Relaxed surfaces of PbS2Tl2 (R-3m)

Miller indices refer to the conventional cell with roughly a = 4.2 Å, c = 29.3 Å. A slab's termination, or an adsorbate's site, needn't be the most stable one. Unless it was free, the lattice is the bulk crystal's, which may come from another functional.

A (0001) slab (2 Pb, 4 S and 4 Tl atoms), relaxed in r2SCAN+rVV10:
10
Lattice="4.2066 0 0 -2.1033 3.643 0 0 0 30.3147" pbc="T T F"
Tl 0 0 7.177
S 2.103 1.214 8.834
Pb 0 2.429 10.536
S 0 0 12.243
Tl 2.103 1.214 13.862
Tl 0 2.429 16.453
S 0 0 18.072
Pb 2.103 1.214 19.779
S 0 2.429 21.48
Tl 0 0 23.137

A (0 1 -1 11) slab (6 Pb, 12 S and 12 Tl atoms), relaxed in r2SCAN+rVV10:
30
Lattice="4.2066 0 0 2.1033 16.2494 0 0 0 27.4861" pbc="T T F"
Tl 4.207 3.389 7.259
S 2.103 5.252 8.117
Pb 4.207 7.138 8.773
Tl 2.103 0.347 9.262
S 2.103 9.219 9.434
S 4.207 2.261 9.974
Tl 4.207 11.011 9.961
Pb 2.103 4.189 10.702
Tl 2.103 13.797 11.163
S 4.207 6.212 11.38
S 4.207 15.69 12.031
Tl 2.103 8.165 12.069
Pb 4.207 1.317 12.79
Tl 4.207 10.654 13.316
S 2.103 3.269 13.721
S 2.103 12.537 13.765
Tl 4.207 5.153 14.17
Pb 4.207 14.489 14.697
Tl 2.103 7.641 15.417
S 4.207 0.116 15.455
S 4.207 9.594 16.106
Tl 2.103 2.009 16.323
Pb 2.103 11.617 16.784
Tl 4.207 4.795 17.525
S 4.207 13.545 17.512
S 2.103 6.587 18.052
Tl 2.103 15.459 18.224
Pb 4.207 8.669 18.713
S 2.103 10.555 19.369
Tl 4.207 12.417 20.227
